Relaxed crystal structures

KCu2NbSe4 (Ama2), relaxed in r2SCAN+rVV10:
{"group": "Ama2", "cell": {"a": 7.62, "b": 18.814, "c": 5.639}, "sites": [["K", "4b", 0.25, 0.1822, 0], ["Cu", "4a", 0, 0, 0.2634], ["Cu", "4b", 0.25, 0.3929, 0.2453], ["Nb", "4b", 0.25, 0.3895, 0.7454], ["Se", "4b", 0.25, 0.2868, 0.4904], ["Se", "4b", 0.25, 0.4972, 0.4972], ["Se", "8c", 0.0089, 0.1076, 0.4964]]}

KCu2VS4 (Ama2), relaxed in r2SCAN+rVV10:
{"group": "Ama2", "cell": {"a": 7.241, "b": 17.725, "c": 5.339}, "sites": [["K", "4b", 0.25, 0.1815, 0], ["Cu", "4a", 0, 0, 0.264], ["Cu", "4b", 0.25, 0.3915, 0.2437], ["V", "4b", 0.25, 0.3891, 0.7439], ["S", "4b", 0.25, 0.2909, 0.5071], ["S", "4b", 0.25, 0.4922, 0.5072], ["S", "8c", -0.0036, 0.11, 0.4802]]}
